Relaxed surfaces of C2B5N5 (Cm)

Miller indices refer to the conventional cell with roughly a = 7.0 Å, b = 22.5 Å, c = 4.3 Å, beta = 101.5°. A slab's termination, or an adsorbate's site, needn't be the most stable one. Unless it was free, the lattice is the bulk crystal's, which may come from another functional.

A (100) slab (45 B, 18 C and 45 N atoms), relaxed in r2SCAN with the first 36 atoms held:
108
Lattice="4.319 0 0 0 22.4724 0 0 0 20.1584" pbc="T T F"
B 1.544 0 10.045
N 2.983 0 10.045
B 3.702 1.247 10.046
N 0.824 1.252 10.047
N 0.824 21.221 10.047
B 3.702 21.225 10.046
B 1.542 2.5 10.062
N 2.982 2.501 10.062
B 3.7 3.747 10.074
N 0.822 3.756 10.077
B 1.541 5.007 10.085
N 2.981 4.999 10.086
B 3.701 6.243 10.091
N 0.822 6.265 10.093
B 1.548 7.516 10.098
N 2.983 7.489 10.099
B 3.683 8.74 10.105
N 0.815 8.781 10.106
C 1.477 10.02 10.111
C 2.889 10.023 10.112
C 0.732 11.236 10.114
C 3.594 11.236 10.113
C 2.889 12.45 10.112
C 1.477 12.453 10.111
N 0.815 13.691 10.106
B 3.683 13.732 10.105
B 1.548 14.956 10.098
N 2.983 14.983 10.099
N 0.822 16.207 10.093
B 3.701 16.23 10.091
B 1.541 17.466 10.085
N 2.981 17.474 10.086
N 0.822 18.717 10.077
B 3.7 18.726 10.074
B 1.542 19.973 10.062
N 2.982 19.972 10.062
B 2.311 6.229 6.642
N 3.751 6.238 6.642
B 0.151 7.488 6.626
N 1.592 7.48 6.628
B 2.311 8.735 6.608
N 3.752 8.736 6.606
B 0.153 9.987 6.591
N 1.593 9.984 6.586
B 2.312 11.236 6.586
N 3.753 11.236 6.576
B 0.153 12.485 6.591
N 1.593 12.488 6.586
B 2.311 13.737 6.608
N 3.752 13.737 6.606
B 0.151 14.984 6.626
N 1.592 14.992 6.628
B 2.311 16.244 6.642
N 3.751 16.235 6.642
C 0.044 0 6.653
C 1.504 0 6.655
C 2.247 1.216 6.655
C 3.659 1.213 6.655
B 0.134 2.496 6.657
N 1.584 2.455 6.657
B 2.317 3.72 6.657
N 3.753 3.747 6.656
B 0.152 4.993 6.652
N 1.592 4.971 6.651
B 0.152 17.48 6.652
N 1.592 17.502 6.651
N 3.753 18.726 6.656
B 2.317 18.753 6.657
B 0.134 19.977 6.657
N 1.584 20.017 6.657
C 2.247 21.257 6.655
C 3.659 21.259 6.655
B 0.794 3.719 13.538
N 2.229 3.747 13.539
N 0.068 4.97 13.528
B 2.947 4.992 13.527
B 0.787 6.228 13.519
N 2.227 6.237 13.519
N 0.068 7.48 13.512
B 2.946 7.488 13.512
B 0.787 8.734 13.508
N 2.228 8.735 13.508
N 0.069 9.984 13.507
B 2.947 9.987 13.503
B 0.789 11.236 13.503
N 2.228 11.236 13.512
N 0.069 12.488 13.507
B 2.947 12.485 13.503
B 0.787 13.738 13.508
N 2.228 13.737 13.508
N 0.068 14.993 13.512
B 2.946 14.985 13.512
B 0.787 16.244 13.519
N 2.227 16.235 13.519
N 0.068 17.502 13.528
B 2.947 17.48 13.527
N 2.229 18.726 13.539
B 0.794 18.753 13.538
C 2.839 0 13.57
C 4.3 0 13.568
C 0.723 1.215 13.565
C 2.136 1.213 13.566
N 0.061 2.455 13.553
B 2.93 2.495 13.552
N 0.061 20.018 13.553
B 2.93 19.977 13.552
C 0.723 21.257 13.565
C 2.136 21.259 13.566

A (010) slab (30 B, 12 C and 30 N atoms), relaxed in r2SCAN:
72
Lattice="4.319 0 0 -1.4474 6.9091 0 0 0 34.4296" pbc="T T F"
N 3.728 0.072 6.516
N 0.86 3.47 6.556
B 2.485 0.041 6.881
B -0.392 3.448 6.88
B 0.071 0.024 7.779
B 1.525 3.47 7.809
N 1.52 0.01 7.857
N 2.964 3.456 7.854
B -0.639 3.472 9.119
N 0.807 3.478 9.13
B 0.808 6.893 9.126
N 2.247 6.898 9.084
B -1.359 6.871 10.342
C 1.463 3.482 10.373
C 2.875 3.483 10.386
N 0.082 6.869 10.357
C 0.721 3.482 11.592
C 3.58 3.482 11.597
B 0.804 6.862 11.605
N 2.243 6.863 11.595
C 1.463 3.478 12.809
C 2.875 3.479 12.809
B -1.357 6.862 12.845
N 0.083 6.863 12.854
N 0.801 3.47 14.048
B -0.65 3.468 14.091
B 0.802 6.876 14.101
N 2.243 6.876 14.099
B 1.533 3.46 15.314
N 2.968 3.46 15.341
B -1.358 6.888 15.346
N 0.083 6.891 15.356
B -0.633 3.452 16.588
N 0.807 3.453 16.564
B 0.802 6.899 16.607
N 2.242 6.9 16.598
B 1.526 3.444 17.823
N 2.966 3.446 17.832
B -1.357 6.906 17.842
N 0.083 6.908 17.866
B 2.257 0.005 19.116
N 3.692 0.005 19.088
B -0.634 3.434 19.084
N 0.807 3.437 19.073
B 0.074 0.014 20.339
B 1.526 3.422 20.329
N 2.966 3.422 20.331
N 1.524 0.015 20.382
C 2.187 0.023 21.621
C 3.599 0.024 21.621
B -0.633 3.407 21.585
N 0.807 3.408 21.575
C 1.444 0.028 22.838
C 4.304 0.028 22.833
B 1.528 3.408 22.824
N 2.967 3.409 22.834
C 3.599 0.029 24.044
C 2.186 0.027 24.057
B -0.635 3.416 24.087
N 0.805 3.415 24.073
B 0.084 0.018 25.31
N 1.53 0.023 25.299
B 1.532 3.438 25.304
N 2.971 3.443 25.346
B 2.249 0.015 26.62
N 3.688 0.002 26.576
N 0.796 3.465 26.573
B -0.653 3.479 26.651
B 1.761 3.496 27.549
B -1.115 6.902 27.55
N 1.583 0.016 27.874
N 3.004 3.527 27.914

A (110) slab (30 B, 12 C and 30 N atoms), relaxed in r2SCAN with the first 28 atoms held:
72
Lattice="4.319 0 0 -0.7237 11.7553 0 0 0 26.0221" pbc="T T F"
B 0.096 3.034 10.568
N 1.536 3.034 10.569
B 2.255 1.842 10.937
N 3.695 1.838 10.939
B 0.094 0.65 11.319
N 1.535 0.649 11.32
B 1.529 11.216 11.697
N 2.97 11.209 11.703
N 0.81 10.023 12.077
B 3.689 10.015 12.078
B 1.53 8.836 12.448
N 2.97 8.815 12.456
N 0.812 7.646 12.821
B 3.695 7.621 12.828
N 2.963 6.414 13.207
B 1.512 6.453 13.194
C 0.718 5.229 13.579
C 3.625 5.232 13.577
C 1.423 4.069 13.936
C 2.88 4.069 13.936
C 0.718 2.909 14.292
C 3.625 2.906 14.292
B 1.512 1.681 14.661
N 2.963 1.721 14.65
N 0.812 0.484 15.023
B 3.695 0.509 15.015
B 0.806 11.045 15.382
N 2.246 11.067 15.377
N 0.106 4.39 6.622
B 3.14 4.206 6.672
C 0.734 3.213 6.967
C 2.135 3.199 6.968
C 0.008 2.029 7.321
C 2.876 2.033 7.318
C 0.752 0.864 7.674
C 2.161 0.873 7.671
N -0.634 11.439 8.036
B 2.235 11.402 8.048
B 0.099 10.228 8.407
N 1.534 10.207 8.413
B 2.253 9.013 8.777
N 3.693 9.034 8.77
B 0.093 7.828 9.134
N 1.534 7.824 9.137
B 2.253 6.624 9.497
N 3.693 6.634 9.497
B 0.095 5.427 9.845
N 1.535 5.43 9.852
B 2.255 4.228 10.206
N 3.695 4.23 10.2
N 0.087 9.854 15.737
B 2.966 9.86 15.736
B 0.805 8.652 16.096
N 2.247 8.664 16.096
N 0.088 7.456 16.443
B 2.968 7.462 16.459
B 0.808 6.262 16.818
N 2.248 6.269 16.823
N 0.089 5.07 17.194
B 2.968 5.073 17.187
B 0.807 3.874 17.552
N 2.248 3.877 17.555
N 0.087 2.673 17.922
B 2.967 2.686 17.916
B 0.804 1.475 18.283
N 2.245 1.488 18.28
N 0.092 0.267 18.646
B 2.972 0.311 18.631
B 0.064 10.772 19.01
N 1.512 10.846 18.994
B 2.485 9.919 19.259
N 3.723 9.548 19.361

A (130) slab (45 B, 18 C and 45 N atoms), relaxed in r2SCAN with the first 36 atoms held:
108
Lattice="4.319 0 0 -2.1711 15.2858 0 0 0 27.6253" pbc="T T F"
N 0.098 1.037 11.688
B 2.977 1.019 11.702
N -0.624 6.081 11.672
B 2.255 6.084 11.669
N -1.356 11.188 11.742
B 1.512 11.217 11.713
B 0.817 0.106 12.535
N 2.258 0.101 12.542
B 0.094 5.174 12.529
N 1.535 5.173 12.53
C -0.694 10.281 12.585
C 0.718 10.28 12.588
B 2.253 4.265 13.384
N 3.694 4.261 13.392
C 1.423 9.388 13.411
C 2.88 9.389 13.412
B 0.806 14.458 13.382
N 2.247 14.467 13.378
B 0.093 3.346 14.246
N 1.534 3.353 14.241
C -0.694 8.493 14.235
C 0.718 8.496 14.233
B -1.353 13.533 14.218
N 0.087 13.534 14.218
B 2.254 2.442 15.089
N 3.693 2.427 15.105
B 1.512 7.548 15.097
N 2.963 7.579 15.07
B 0.807 12.602 15.056
N 2.248 12.606 15.053
N 1.535 1.531 15.939
B -0.624 6.643 15.922
N 0.812 6.624 15.941
B -1.351 11.684 15.9
N 0.089 11.684 15.901
B 0.1 1.511 15.957
N 0.862 1.48 6.555
N 0.111 6.531 6.693
N -0.584 11.781 6.657
B 3.941 1.201 6.808
B 3.144 6.38 6.805
B 2.497 11.474 6.888
B 1.522 0.554 7.423
N 2.97 0.501 7.476
C 0.738 5.619 7.51
C 2.14 5.605 7.515
N 1.524 10.74 7.513
B 0.076 10.801 7.47
C 0.012 4.707 8.345
C 2.88 4.709 8.338
N -0.62 9.818 8.321
B 2.26 9.78 8.348
N -1.346 14.898 8.328
B 1.535 14.866 8.345
B 0.093 8.862 9.144
C 0.756 3.809 9.164
C 2.164 3.817 9.16
N 1.534 8.857 9.157
B -0.633 13.966 9.172
N 0.808 13.969 9.187
N 0.093 2.896 9.995
B 2.961 2.868 10.022
N -0.624 7.927 9.976
B 2.256 7.92 9.986
N -1.35 13.04 10.032
B 1.53 13.052 10.025
B 0.824 1.959 10.846
B 0.096 7.001 10.822
N 1.536 6.999 10.823
N 2.26 1.942 10.862
B -0.625 12.118 10.881
N 0.811 12.136 10.865
B 2.235 0.619 16.798
N 3.686 0.593 16.824
B 1.529 5.703 16.785
N 2.969 5.724 16.767
B 0.806 10.769 16.753
N 2.247 10.771 16.753
B -0.629 4.801 17.619
N 0.811 4.786 17.628
B -1.352 9.869 17.611
N 0.087 9.859 17.618
C -0.729 14.97 17.68
C 2.177 14.978 17.67
B 1.528 3.866 18.484
N 2.969 3.886 18.467
B 0.803 8.946 18.478
N 2.244 8.963 18.473
C -0.026 14.078 18.506
C 1.432 14.091 18.494
N 0.818 2.94 19.328
B 3.699 2.985 19.311
N 0.092 8.017 19.327
B 2.974 8.061 19.309
C -0.725 13.177 19.327
C 2.181 13.206 19.303
N 1.506 12.274 20.145
B 1.515 1.994 20.227
N 2.964 2.062 20.178
B 0.789 7.057 20.206
N 2.237 7.126 20.168
B 0.043 12.179 20.223
B 3.936 1.355 20.839
B 3.209 6.402 20.808
B 2.494 11.541 20.796
N 0.128 6.097 21.04
N 0.855 1.068 21.094
N -0.602 11.204 21.067
